Relaxed point defects in BaCu2Te2 (Pnma)

Each is one defect in a periodic cell, named by the atoms that it adds and removes. Nearby atoms may have rearranged, and its site needn't be the most stable one. Unless it was free, the lattice is the bulk crystal's, which may come from another functional.

Te in place of one Ba atom (Ba11Cu24Te25, charge -1, atomic moments summing to 0.7 μB), relaxed in r2SCAN+rVV10:
60
Lattice="-10.0285 0 0 0 0 -11.4289 0 -13.2633 0" pbc="T T T"
Te -1.606 -12.104 -10.965
Te -1.525 -7.675 -10.984
Cu -4.294 -12.186 -10.941
Cu -4.167 -7.785 -10.908
Cu -4.121 -3.434 -10.916
Te -1.437 -3.221 -10.892
Cu -0.506 -9.906 -10.148
Cu -0.437 -5.484 -10.14
Cu -0.607 -0.956 -9.83
Te -4.627 -1.198 -9.601
Te -8.19 -13.195 -9.542
Te -4.754 -9.962 -9.533
Te -4.748 -5.575 -9.496
Ba -7.579 -3.27 -9.459
Ba -7.592 -7.882 -9.41
Ba -2.693 -12.138 -7.714
Ba -2.587 -7.754 -7.747
Ba -2.665 -3.362 -7.699
Te -9.858 -9.978 -7.641
Te -9.804 -5.565 -7.632
Te -0.027 -1.194 -7.276
Cu -5.644 -1.083 -7.232
Cu -5.533 -9.833 -7.056
Cu -5.523 -5.495 -7.016
Te -6.604 -12.094 -6.426
Cu -9.227 -12.133 -6.324
Cu -9.318 -7.792 -6.24
Te -6.632 -7.676 -6.169
Cu -9.231 -3.457 -6.194
Te -6.586 -3.294 -6.228
Te -3.454 -9.912 -5.234
Cu -0.799 -9.825 -5.209
Te -3.372 -5.536 -5.224
Cu -0.71 -5.461 -5.159
Te -3.548 -1.113 -5.203
Cu -0.981 -1.061 -4.895
Cu -4.64 -12.118 -4.561
Cu -4.503 -7.714 -4.408
Cu -4.508 -3.367 -4.419
Ba -7.356 -0.991 -3.926
Te -0.227 -12.07 -3.816
Te -0.215 -7.665 -3.762
Ba -7.439 -9.922 -3.718
Ba -7.38 -5.487 -3.673
Te -0.145 -3.262 -3.69
Te -5.196 -12.066 -1.997
Ba -2.399 -9.894 -2
Ba -2.382 -5.473 -1.963
Te -5.221 -7.687 -1.913
Te -5.179 -3.277 -1.917
Ba -2.441 -1.054 -1.925
Cu -9.591 -12.134 -1.343
Cu -9.405 -7.823 -1.315
Cu -9.439 -3.348 -1.193
Te -8.286 -1.039 -0.694
Cu -5.664 -0.983 -0.611
Cu -5.795 -9.913 -0.518
Cu -5.718 -5.473 -0.509
Te -8.415 -10.02 -0.434
Te -8.357 -5.584 -0.431

Te in place of one Ba atom (Ba11Cu24Te25, charge -3, atomic moments summing to 0.7 μB), loosely relaxed in r2SCAN+rVV10:
60
Lattice="-10.0285 0 0 0 0 -11.4289 0 -13.2633 0" pbc="T T T"
Te -1.796 -12.299 -10.989
Te -1.552 -3.263 -11.03
Cu -4.127 -7.574 -10.916
Te -1.505 -7.562 -10.942
Cu -4.206 -3.353 -10.903
Cu -5.197 -12.078 -10.564
Cu -9.884 -10.949 -10.178
Cu -0.431 -5.384 -10.151
Cu -0.475 -1.065 -10.115
Te -7.552 -11.665 -9.507
Te -4.412 -9.795 -9.502
Ba -7.512 -8.151 -9.484
Te -4.706 -1.16 -9.47
Te -4.767 -5.476 -9.431
Ba -7.56 -3.192 -9.352
Ba -2.505 -3.26 -7.767
Ba -2.618 -12.096 -7.732
Ba -2.554 -7.665 -7.688
Te -9.706 -5.473 -7.683
Te -9.972 -9.88 -7.58
Te -9.772 -1.034 -7.624
Cu -5.358 -9.816 -7.079
Cu -5.544 -5.408 -6.956
Cu -5.525 -1.078 -7.01
Te -6.566 -12.078 -6.344
Cu -9.23 -7.68 -6.279
Cu -9.228 -12.027 -6.244
Te -6.58 -7.658 -6.207
Cu -9.322 -3.262 -6.241
Te -6.643 -3.248 -6.099
Te -3.393 -5.453 -5.264
Cu -0.712 -5.469 -5.265
Te -3.396 -1.105 -5.278
Cu -0.741 -1.081 -5.224
Te -3.422 -9.921 -5.122
Cu -0.782 -9.918 -5.11
Cu -4.612 -12.198 -4.541
Cu -4.456 -7.658 -4.387
Cu -4.495 -3.277 -4.412
Te -0.19 -12.153 -3.776
Ba -7.305 -9.937 -3.802
Te -0.201 -7.647 -3.832
Te -0.21 -3.314 -3.787
Ba -7.424 -0.991 -3.713
Ba -7.387 -5.504 -3.647
Ba -2.384 -1.138 -2.071
Te -5.049 -12.107 -1.961
Ba -2.444 -5.474 -2.014
Ba -2.282 -9.865 -1.864
Te -5.19 -7.688 -1.898
Te -5.236 -3.229 -1.919
Cu -9.617 -7.461 -1.337
Cu -9.429 -3.432 -1.342
Cu -9.688 -12.267 -1.152
Te -8.701 -9.835 -0.794
Cu -7.222 -12.024 -0.6
Cu -5.625 -5.476 -0.506
Te -8.468 -1.202 -0.481
Cu -5.811 -0.988 -0.489
Te -8.266 -5.515 -0.362

Te in place of one Cu atom (Ba12Cu23Te25, charge +3), relaxed in r2SCAN+rVV10:
60
Lattice="-10.0285 0 0 0 0 -11.4289 0 -13.2633 0" pbc="T T T"
Te -1.558 -7.689 -10.959
Cu -4.219 -3.349 -10.951
Te -1.59 -3.315 -10.987
Cu -4.311 -12.19 -10.928
Cu -4.207 -7.776 -10.929
Te -1.658 -12.104 -10.834
Cu -0.525 -1.068 -10.286
Cu -0.517 -9.89 -10.111
Cu -0.508 -5.484 -10.141
Te -4.854 -9.929 -9.563
Te -4.75 -5.544 -9.58
Te -4.842 -1.134 -9.566
Ba -7.544 -7.679 -9.469
Ba -7.504 -3.401 -9.516
Ba -7.666 -12.175 -9.314
Te -9.841 -1.529 -7.865
Ba -2.931 -12.159 -7.74
Te -9.781 -9.59 -7.673
Ba -2.652 -7.71 -7.738
Te -9.795 -5.493 -7.657
Ba -2.712 -3.369 -7.745
Cu -5.439 -5.48 -7.053
Cu -5.423 -9.826 -7.007
Cu -5.504 -1.085 -7.021
Te -9.916 -12.316 -6.422
Te -6.308 -12.078 -6.17
Te -6.522 -7.657 -6.215
Cu -9.16 -7.532 -6.198
Cu -9.193 -3.425 -6.194
Te -6.542 -3.295 -6.231
Te -3.353 -9.941 -5.184
Te -3.393 -5.554 -5.221
Cu -0.728 -5.567 -5.191
Te -3.347 -1.161 -5.205
Cu -0.716 -9.998 -5.092
Cu -0.721 -1.221 -5.093
Cu -4.382 -12.186 -4.387
Cu -4.502 -7.763 -4.42
Cu -4.505 -3.349 -4.434
Te -0.201 -7.758 -3.806
Te -0.17 -3.372 -3.786
Ba -7.379 -1.059 -3.768
Ba -7.369 -9.926 -3.726
Ba -7.364 -5.507 -3.716
Te -0.153 -12.143 -3.43
Ba -2.426 -5.51 -1.999
Te -5.241 -12.137 -1.935
Ba -2.447 -9.911 -1.923
Te -5.248 -7.714 -1.914
Te -5.262 -3.295 -1.934
Ba -2.454 -1.087 -1.935
Cu -9.525 -7.779 -1.309
Cu -9.527 -3.342 -1.289
Cu -9.573 -12.183 -0.939
Cu -5.823 -9.918 -0.568
Cu -5.821 -5.491 -0.564
Cu -5.807 -1.06 -0.581
Te -8.482 -5.558 -0.518
Te -8.423 -1.142 -0.494
Te -8.445 -9.945 -0.44

Te in place of one Cu atom (Ba12Cu23Te25, charge +1), loosely relaxed in r2SCAN+rVV10:
60
Lattice="-10.0285 0 0 0 0 -11.4289 0 -13.2633 0" pbc="T T T"
Te -1.591 -7.706 -10.974
Te -1.591 -3.299 -10.968
Cu -4.227 -7.785 -10.896
Cu -4.229 -3.357 -10.889
Cu -4.29 -12.207 -10.804
Te -1.681 -12.129 -10.778
Cu -0.51 -9.921 -10.174
Cu -0.513 -1.065 -10.189
Cu -0.529 -5.494 -10.12
Te -4.811 -9.964 -9.458
Te -4.754 -5.559 -9.497
Te -4.816 -1.16 -9.453
Ba -7.616 -12.173 -9.403
Ba -7.575 -7.681 -9.312
Ba -7.581 -3.415 -9.325
Ba -2.602 -7.738 -7.752
Te -9.793 -9.926 -7.685
Ba -2.603 -3.347 -7.749
Te -9.791 -1.181 -7.694
Ba -2.638 -12.172 -7.644
Te -9.82 -5.556 -7.615
Cu -5.611 -9.914 -6.998
Cu -5.476 -5.493 -6.988
Cu -5.614 -1.082 -6.992
Cu -9.239 -12.204 -6.406
Cu -9.255 -7.747 -6.21
Te -6.595 -7.681 -6.151
Cu -9.262 -3.363 -6.211
Te -6.601 -3.335 -6.152
Te -6.64 -12.139 -6.127
Cu -0.885 -1.354 -5.351
Cu -0.885 -9.67 -5.33
Te -3.516 -9.898 -5.237
Te -3.376 -5.548 -5.242
Cu -0.735 -5.479 -5.168
Te -3.515 -1.191 -5.236
Cu -4.413 -12.187 -4.358
Te -0.778 -12.134 -4.396
Cu -4.495 -7.691 -4.373
Cu -4.485 -3.412 -4.376
Te -0.24 -7.698 -3.761
Ba -7.348 -9.886 -3.682
Te -0.221 -3.295 -3.743
Ba -7.304 -1.144 -3.673
Ba -7.439 -5.515 -3.645
Te -9.257 -12.194 -2.077
Ba -2.37 -9.969 -1.959
Ba -2.428 -5.505 -1.995
Ba -2.353 -1.039 -1.952
Te -5.191 -12.129 -1.872
Te -5.234 -7.695 -1.894
Te -5.215 -3.304 -1.894
Cu -9.5 -7.726 -1.292
Cu -9.495 -3.36 -1.265
Cu -5.73 -9.894 -0.491
Cu -5.798 -5.484 -0.494
Cu -5.714 -1.073 -0.49
Te -8.44 -5.548 -0.421
Te -8.338 -1.277 -0.35
Te -8.354 -9.799 -0.35

Ba in place of one Te atom (Ba13Cu24Te23, charge +2), loosely relaxed in r2SCAN+rVV10:
60
Lattice="-10.0285 0 0 0 0 -11.4289 0 -13.2633 0" pbc="T T T"
Cu -4.332 -12.192 -11.104
Te -1.528 -12.125 -10.975
Te -1.486 -7.703 -10.923
Cu -4.182 -3.314 -10.857
Te -1.502 -3.292 -10.935
Cu -4.143 -7.795 -10.836
Cu -0.511 -9.925 -10.118
Cu -0.447 -5.487 -10.109
Cu -0.501 -1.054 -10.147
Te -4.7 -5.552 -9.553
Ba -7.554 -7.734 -9.451
Ba -7.549 -3.338 -9.454
Ba -7.524 -12.174 -9.4
Te -4.692 -9.996 -9.344
Te -4.71 -1.097 -9.336
Ba -2.489 -12.18 -7.758
Ba -2.57 -7.753 -7.655
Ba -2.579 -3.352 -7.683
Te -9.789 -9.937 -7.618
Te -9.762 -5.532 -7.629
Te -9.783 -1.145 -7.644
Cu -5.449 -5.483 -7.079
Cu -5.538 -9.986 -6.867
Cu -5.518 -0.966 -6.827
Cu -9.513 -12.197 -6.222
Cu -9.245 -7.689 -6.231
Te -6.578 -7.657 -6.249
Cu -9.235 -3.362 -6.238
Te -6.56 -3.31 -6.248
Te -6.879 -12.101 -6.076
Cu -4.531 -12.263 -5.251
Cu -0.809 -10.004 -5.19
Te -3.467 -5.584 -5.227
Cu -0.822 -5.535 -5.24
Cu -0.789 -1.056 -5.2
Te -3.437 -10.011 -5.119
Te -3.387 -1.185 -5.124
Cu -4.577 -7.787 -4.413
Cu -4.552 -3.379 -4.42
Ba -7.752 -9.643 -3.933
Ba -7.751 -1.358 -3.935
Te -0.371 -7.688 -3.805
Te -0.337 -3.358 -3.813
Te -0.231 -12.152 -3.7
Ba -7.422 -5.51 -3.703
Ba -5.987 -12.12 -2.285
Ba -2.476 -5.513 -1.956
Ba -2.313 -9.882 -1.899
Te -5.239 -7.765 -1.879
Te -5.219 -3.243 -1.903
Ba -2.305 -1.13 -1.9
Cu -9.491 -7.766 -1.332
Cu -9.489 -3.325 -1.334
Cu -9.421 -12.189 -1.2
Te -8.259 -9.972 -0.529
Te -8.424 -5.542 -0.485
Cu -5.8 -5.475 -0.52
Te -8.259 -1.118 -0.543
Cu -5.551 -9.845 -0.297
Cu -5.53 -1.152 -0.331

Ba in place of one Te atom (Ba13Cu24Te23, charge +4), loosely relaxed in r2SCAN+rVV10:
60
Lattice="-10.0285 0 0 0 0 -11.4289 0 -13.2633 0" pbc="T T T"
Te -1.529 -12.126 -10.978
Cu -4.132 -12.208 -10.898
Cu -4.226 -7.775 -10.882
Te -1.599 -7.724 -10.908
Cu -4.22 -3.383 -10.889
Te -1.595 -3.283 -10.907
Cu -0.524 -5.496 -10.086
Cu -0.514 -1.08 -10.059
Cu -0.506 -9.901 -10.049
Ba -7.767 -12.188 -9.838
Te -4.849 -10.047 -9.488
Te -4.744 -5.56 -9.469
Te -4.829 -1.082 -9.506
Ba -7.558 -7.701 -9.398
Ba -7.554 -3.379 -9.404
Ba -2.509 -12.173 -7.807
Ba -2.454 -7.679 -7.675
Ba -2.462 -3.395 -7.673
Te -9.629 -9.995 -7.595
Te -9.74 -5.531 -7.622
Te -9.637 -1.082 -7.609
Cu -5.157 -9.354 -7.086
Cu -5.171 -1.628 -7.087
Cu -5.471 -5.492 -6.989
Ba -6.394 -12.123 -6.574
Cu -9.695 -12.18 -6.274
Cu -9.267 -7.716 -6.201
Cu -9.29 -3.335 -6.193
Te -6.654 -7.646 -6.097
Te -6.664 -3.361 -6.103
Te -3.526 -10.042 -5.212
Cu -0.794 -9.989 -5.191
Te -3.456 -5.555 -5.214
Cu -0.806 -5.504 -5.217
Te -3.518 -1.054 -5.208
Cu -0.798 -1.066 -5.195
Cu -4.5 -7.766 -4.367
Cu -4.505 -3.356 -4.39
Cu -4.242 -12.189 -4.054
Te -0.06 -12.151 -3.796
Te -0.35 -7.743 -3.844
Te -0.347 -3.288 -3.826
Ba -7.461 -9.761 -3.562
Ba -7.496 -5.511 -3.631
Ba -7.456 -1.269 -3.558
Ba -2.443 -5.511 -1.961
Ba -2.435 -9.876 -1.944
Te -5.255 -7.667 -1.865
Te -5.253 -3.32 -1.879
Ba -2.439 -1.14 -1.929
Te -5.329 -12.118 -1.805
Cu -9.622 -7.69 -1.364
Cu -9.508 -12.195 -1.276
Cu -9.612 -3.426 -1.348
Te -8.555 -9.859 -0.496
Cu -5.893 -9.803 -0.495
Te -8.552 -1.243 -0.496
Cu -5.891 -1.157 -0.513
Te -8.507 -5.555 -0.45
Cu -5.831 -5.475 -0.445

Ba in place of one Te atom (Ba13Cu24Te23, charge -2), relaxed in r2SCAN+rVV10:
60
Lattice="-10.0285 0 0 0 0 -11.4289 0 -13.2633 0" pbc="T T T"
Te -1.78 -12.081 -10.908
Cu -4.236 -7.808 -10.883
Te -1.593 -7.664 -10.922
Cu -4.299 -3.356 -10.895
Te -1.61 -3.291 -10.926
Cu -0.506 -0.978 -10.255
Cu -0.516 -9.921 -10.204
Cu -0.533 -5.471 -10.079
Ba -7.465 -12.222 -9.496
Te -4.825 -9.966 -9.456
Te -4.79 -5.577 -9.502
Ba -7.6 -7.8 -9.405
Ba -7.609 -3.348 -9.362
Te -4.847 -1.254 -9.346
Ba -2.796 -12.183 -7.749
Ba -2.667 -7.779 -7.692
Ba -2.644 -3.338 -7.697
Te -9.915 -1.146 -7.656
Te -9.906 -9.978 -7.649
Te -9.804 -5.566 -7.612
Cu -5.566 -5.501 -7.026
Cu -5.613 -9.986 -6.931
Cu -5.618 -1.079 -6.847
Cu -9.507 -12.2 -6.231
Te -6.841 -12.153 -6.204
Cu -9.319 -7.79 -6.228
Te -6.623 -7.708 -6.16
Cu -9.324 -3.366 -6.214
Te -6.652 -3.356 -6.101
Te -3.455 -5.534 -5.261
Cu -0.884 -10.091 -5.199
Te -3.551 -9.951 -5.19
Cu -0.8 -5.485 -5.195
Te -3.488 -1.142 -5.198
Cu -0.868 -0.944 -5.191
Cu -4.557 -7.685 -4.357
Cu -2.447 -12.144 -4.288
Cu -4.507 -3.376 -4.341
Te -0.346 -7.692 -3.788
Te -0.352 -3.315 -3.763
Ba -7.71 -1.286 -3.75
Ba -7.65 -9.745 -3.737
Ba -7.5 -5.528 -3.632
Te -0.023 -12.143 -3.545
Ba -5.274 -12.184 -3.123
Ba -2.543 -5.485 -1.982
Ba -2.378 -9.861 -1.943
Te -5.307 -7.633 -1.887
Te -5.32 -3.218 -1.903
Ba -2.403 -1.095 -1.909
Cu -9.523 -7.793 -1.289
Cu -9.528 -3.363 -1.268
Cu -9.637 -12.28 -0.888
Cu -5.577 -9.995 -0.698
Cu -5.524 -0.872 -0.552
Te -8.372 -10.004 -0.467
Cu -5.813 -5.394 -0.518
Te -8.469 -5.57 -0.406
Te -8.334 -1.189 -0.445
Cu -4.412 -12.041 -0.141

Ba in place of one Te atom (Ba13Cu24Te23, charge -4), relaxed in r2SCAN+rVV10:
60
Lattice="-10.0285 0 0 0 0 -11.4289 0 -13.2633 0" pbc="T T T"
Te -1.689 -7.669 -10.966
Te -1.641 -3.323 -10.953
Cu -4.362 -7.78 -10.9
Cu -4.307 -3.267 -10.882
Te -1.993 -12.118 -10.826
Cu -0.52 -9.998 -10.388
Cu -0.514 -0.962 -10.364
Cu -0.598 -5.498 -10.062
Ba -7.418 -12.163 -9.471
Te -4.796 -5.522 -9.482
Ba -7.59 -7.731 -9.359
Te -4.87 -9.854 -9.277
Ba -7.59 -3.349 -9.339
Te -4.861 -1.191 -9.321
Te -9.851 -9.886 -7.854
Te -9.851 -1.138 -7.818
Ba -2.799 -12.165 -7.687
Ba -2.626 -7.748 -7.71
Ba -2.625 -3.284 -7.709
Te -9.824 -5.537 -7.601
Cu -5.618 -5.501 -7.004
Cu -5.623 -1.052 -6.78
Cu -5.613 -9.988 -6.724
Cu -9.813 -12.185 -6.247
Te -6.975 -12.158 -6.158
Cu -9.404 -7.796 -6.242
Cu -9.346 -3.259 -6.241
Te -6.703 -7.689 -6.11
Te -6.675 -3.33 -6.073
Cu -0.809 -10.015 -5.462
Cu -0.761 -1.094 -5.351
Te -3.468 -5.51 -5.288
Te -3.423 -9.895 -5.182
Cu -0.827 -5.485 -5.183
Te -3.428 -1.136 -5.161
Cu -1.808 -12.184 -4.72
Cu -4.568 -7.687 -4.439
Cu -4.509 -3.361 -4.348
Te -0.366 -7.694 -3.769
Te -0.317 -3.322 -3.758
Ba -7.787 -9.812 -3.737
Ba -7.672 -1.253 -3.651
Ba -7.555 -5.526 -3.621
Ba -5.109 -12.092 -3.323
Te -10.013 -12.2 -2.985
Te -5.34 -7.733 -1.961
Ba -2.574 -5.518 -2.024
Ba -2.339 -9.914 -1.929
Te -5.335 -3.384 -1.897
Ba -2.359 -1.151 -1.924
Cu -9.564 -7.782 -1.213
Cu -9.521 -3.334 -1.221
Cu -5.455 -1.027 -0.686
Cu -5.496 -10.03 -0.625
Cu -9.706 -12.211 -0.453
Cu -5.814 -5.583 -0.503
Cu -4.493 -12.161 -0.364
Te -8.307 -9.907 -0.411
Te -8.49 -5.557 -0.381
Te -8.276 -1.205 -0.37

Ba in place of one Te atom (Ba13Cu24Te23, charge +3, atomic moments summing to 0.4 μB), loosely relaxed in r2SCAN+rVV10:
60
Lattice="-10.0285 0 0 0 0 -11.4289 0 -13.2633 0" pbc="T T T"
Te -1.499 -12.128 -10.959
Cu -4.23 -7.773 -10.902
Te -1.605 -7.718 -10.921
Cu -4.225 -3.373 -10.908
Te -1.597 -3.281 -10.918
Cu -4.1 -12.21 -10.803
Cu -0.527 -5.494 -10.091
Cu -0.504 -1.089 -10.057
Cu -0.504 -9.89 -10.05
Ba -7.721 -12.179 -9.928
Te -4.822 -10.009 -9.46
Te -4.729 -5.557 -9.466
Te -4.824 -1.106 -9.465
Ba -7.55 -7.708 -9.374
Ba -7.552 -3.368 -9.38
Ba -2.442 -12.168 -7.779
Ba -2.443 -7.69 -7.665
Ba -2.44 -3.379 -7.662
Te -9.596 -10.021 -7.591
Te -9.738 -5.534 -7.628
Te -9.605 -1.057 -7.6
Cu -5.142 -9.315 -7.043
Cu -5.509 -5.489 -6.998
Cu -5.147 -1.719 -7.045
Ba -6.343 -12.15 -6.76
Cu -9.65 -12.179 -6.196
Cu -9.306 -7.741 -6.196
Cu -9.318 -3.321 -6.196
Te -6.688 -7.632 -6.088
Te -6.706 -3.381 -6.081
Te -3.53 -10.076 -5.196
Cu -0.797 -9.977 -5.196
Te -3.456 -5.546 -5.229
Cu -0.797 -5.499 -5.214
Cu -0.799 -1.068 -5.195
Te -3.524 -1.013 -5.195
Cu -4.508 -7.775 -4.427
Cu -4.515 -3.33 -4.441
Cu -4.568 -12.182 -4.106
Te -0.197 -12.144 -3.758
Te -0.343 -7.742 -3.833
Te -0.336 -3.278 -3.817
Ba -7.401 -9.877 -3.602
Ba -7.512 -5.516 -3.613
Ba -7.407 -1.153 -3.593
Ba -2.457 -9.903 -1.96
Ba -2.434 -5.504 -1.994
Te -5.251 -7.667 -1.898
Te -5.25 -3.328 -1.907
Ba -2.464 -1.112 -1.948
Te -5.299 -12.131 -1.679
Cu -9.616 -7.674 -1.363
Cu -9.486 -12.195 -1.298
Cu -9.607 -3.44 -1.345
Te -8.551 -9.836 -0.517
Cu -5.884 -9.758 -0.472
Te -8.546 -1.262 -0.516
Cu -5.88 -1.224 -0.488
Te -8.487 -5.554 -0.426
Cu -5.817 -5.48 -0.442

Ba in place of one Te atom (Ba13Cu24Te23, charge +1, atomic moments summing to 0.5 μB), loosely relaxed in r2SCAN+rVV10:
60
Lattice="-10.0285 0 0 0 0 -11.4289 0 -13.2633 0" pbc="T T T"
Cu -4.309 -12.155 -11.205
Te -1.528 -12.12 -10.962
Te -1.505 -7.718 -10.926
Cu -4.212 -3.309 -10.862
Te -1.522 -3.286 -10.935
Cu -4.165 -7.85 -10.846
Cu -0.43 -1.058 -10.19
Cu -0.427 -9.926 -10.15
Cu -0.495 -5.492 -10.108
Te -4.698 -5.569 -9.56
Ba -7.533 -7.753 -9.451
Ba -7.472 -12.183 -9.425
Ba -7.534 -3.339 -9.436
Te -4.711 -9.988 -9.335
Te -4.728 -1.149 -9.28
Ba -2.507 -12.173 -7.767
Ba -2.573 -7.764 -7.671
Ba -2.562 -3.353 -7.672
Te -9.783 -1.147 -7.652
Te -9.779 -9.942 -7.624
Te -9.765 -5.542 -7.643
Cu -5.45 -5.476 -7.083
Cu -5.539 -9.92 -6.856
Cu -5.519 -0.981 -6.794
Cu -9.513 -12.195 -6.221
Cu -9.271 -7.695 -6.222
Te -6.605 -7.624 -6.22
Cu -9.246 -3.374 -6.24
Te -6.573 -3.327 -6.204
Te -6.871 -12.083 -6.102
Cu -4.528 -12.26 -5.262
Cu -0.799 -9.998 -5.192
Te -3.462 -5.592 -5.236
Cu -0.81 -5.555 -5.246
Cu -0.787 -1.057 -5.202
Te -3.438 -10.003 -5.126
Te -3.374 -1.178 -5.118
Cu -4.583 -7.783 -4.396
Cu -4.511 -3.381 -4.408
Ba -7.794 -1.334 -3.951
Ba -7.707 -9.641 -3.875
Te -0.379 -7.697 -3.787
Te -0.354 -3.377 -3.808
Te -0.243 -12.142 -3.7
Ba -7.442 -5.501 -3.667
Ba -6.001 -12.2 -2.31
Ba -2.374 -9.893 -1.889
Te -5.253 -7.703 -1.866
Ba -2.509 -5.494 -1.946
Te -5.249 -3.209 -1.913
Ba -2.327 -1.114 -1.878
Cu -9.499 -7.788 -1.311
Cu -9.496 -3.324 -1.333
Cu -9.429 -12.198 -1.196
Te -8.25 -9.989 -0.524
Te -8.447 -5.544 -0.459
Cu -5.807 -5.414 -0.529
Te -8.246 -1.128 -0.538
Cu -5.491 -9.918 -0.396
Cu -5.426 -1.075 -0.327

Ba in place of one Te atom (Ba13Cu24Te23, charge -1, atomic moments summing to 0.5 μB), loosely relaxed in r2SCAN+rVV10:
60
Lattice="-10.0285 0 0 0 0 -11.4289 0 -13.2633 0" pbc="T T T"
Cu -4.445 -12.115 -11.391
Te -1.756 -12.093 -10.92
Cu -4.23 -7.792 -10.881
Te -1.578 -7.668 -10.923
Cu -4.239 -3.352 -10.892
Te -1.575 -3.288 -10.92
Cu -0.524 -9.925 -10.188
Cu -0.501 -0.977 -10.241
Cu -0.522 -5.475 -10.072
Ba -7.506 -12.196 -9.46
Te -4.781 -5.564 -9.516
Te -4.829 -9.945 -9.439
Ba -7.607 -7.782 -9.401
Ba -7.602 -3.338 -9.371
Te -4.815 -1.187 -9.412
Ba -2.756 -12.174 -7.744
Ba -2.648 -7.773 -7.682
Ba -2.646 -3.328 -7.682
Te -9.919 -1.133 -7.65
Te -9.904 -9.968 -7.644
Te -9.803 -5.556 -7.603
Cu -5.554 -5.506 -7.04
Cu -5.613 -9.994 -6.921
Cu -5.606 -1.056 -6.906
Cu -9.496 -12.192 -6.243
Te -6.83 -12.156 -6.182
Cu -9.311 -7.783 -6.232
Te -6.616 -7.705 -6.176
Cu -9.32 -3.357 -6.226
Te -6.633 -3.337 -6.155
Cu -0.894 -10.085 -5.198
Te -3.551 -9.959 -5.184
Te -3.471 -5.539 -5.245
Cu -0.825 -5.486 -5.187
Te -3.519 -1.121 -5.191
Cu -0.881 -0.937 -5.191
Cu -4.573 -7.698 -4.35
Cu -4.532 -3.369 -4.36
Cu -2.45 -12.164 -4.289
Ba -7.693 -9.741 -3.782
Te -0.339 -7.699 -3.787
Te -0.361 -3.31 -3.78
Ba -7.72 -1.282 -3.796
Ba -7.492 -5.519 -3.672
Te -0.025 -12.138 -3.572
Ba -5.268 -12.172 -3.078
Ba -2.525 -5.503 -1.991
Ba -2.38 -9.858 -1.926
Te -5.303 -7.708 -1.873
Te -5.3 -3.234 -1.896
Ba -2.368 -1.116 -1.904
Cu -9.522 -7.791 -1.293
Cu -9.53 -3.36 -1.296
Cu -9.627 -12.253 -0.931
Cu -5.617 -10.036 -0.599
Te -8.371 -10.001 -0.476
Cu -5.813 -5.436 -0.522
Te -8.348 -1.169 -0.478
Cu -5.62 -0.939 -0.525
Te -8.467 -5.563 -0.43

Ba in place of one Te atom (Ba13Cu24Te23, charge -3, atomic moments summing to 0.4 μB), relaxed in r2SCAN+rVV10:
60
Lattice="-10.0285 0 0 0 0 -11.4289 0 -13.2633 0" pbc="T T T"
Cu -4.319 -7.782 -10.894
Te -1.658 -7.67 -10.949
Cu -4.304 -3.27 -10.889
Te -1.637 -3.32 -10.946
Te -1.988 -12.12 -10.831
Cu -0.508 -10.005 -10.393
Cu -0.512 -0.966 -10.35
Cu -0.592 -5.492 -10.059
Ba -7.429 -12.178 -9.455
Te -4.784 -5.53 -9.491
Ba -7.597 -7.743 -9.378
Ba -7.596 -3.355 -9.357
Te -4.863 -9.872 -9.301
Te -4.867 -1.2 -9.328
Te -9.856 -9.909 -7.845
Te -9.845 -1.142 -7.817
Ba -2.795 -12.168 -7.701
Ba -2.638 -7.752 -7.705
Ba -2.634 -3.285 -7.701
Te -9.816 -5.537 -7.598
Cu -5.614 -5.495 -7.019
Cu -5.623 -1.055 -6.786
Cu -5.609 -9.997 -6.742
Cu -9.801 -12.178 -6.241
Cu -9.358 -7.803 -6.245
Cu -9.348 -3.261 -6.239
Te -6.971 -12.161 -6.141
Te -6.674 -7.688 -6.121
Te -6.678 -3.335 -6.08
Cu -0.799 -9.995 -5.43
Cu -0.792 -1.084 -5.381
Te -3.481 -5.52 -5.281
Te -3.426 -9.936 -5.165
Cu -0.847 -5.485 -5.193
Te -3.444 -1.112 -5.156
Cu -1.81 -12.172 -4.732
Cu -4.564 -7.7 -4.405
Cu -4.512 -3.358 -4.34
Ba -7.782 -9.796 -3.76
Te -0.374 -7.698 -3.788
Te -0.341 -3.319 -3.771
Ba -7.707 -1.268 -3.682
Ba -7.54 -5.529 -3.625
Ba -5.139 -12.106 -3.279
Te -0.008 -12.18 -2.986
Ba -2.568 -5.513 -2.003
Ba -2.328 -9.894 -1.907
Te -5.333 -7.717 -1.934
Te -5.339 -3.352 -1.893
Ba -2.352 -1.144 -1.905
Cu -9.543 -7.808 -1.233
Cu -9.525 -3.335 -1.233
Cu -5.51 -0.986 -0.687
Cu -5.489 -10.015 -0.625
Cu -9.706 -12.208 -0.452
Cu -5.816 -5.561 -0.504
Te -8.286 -9.939 -0.432
Te -8.495 -5.565 -0.391
Te -8.292 -1.193 -0.388
Cu -4.491 -12.147 -0.326
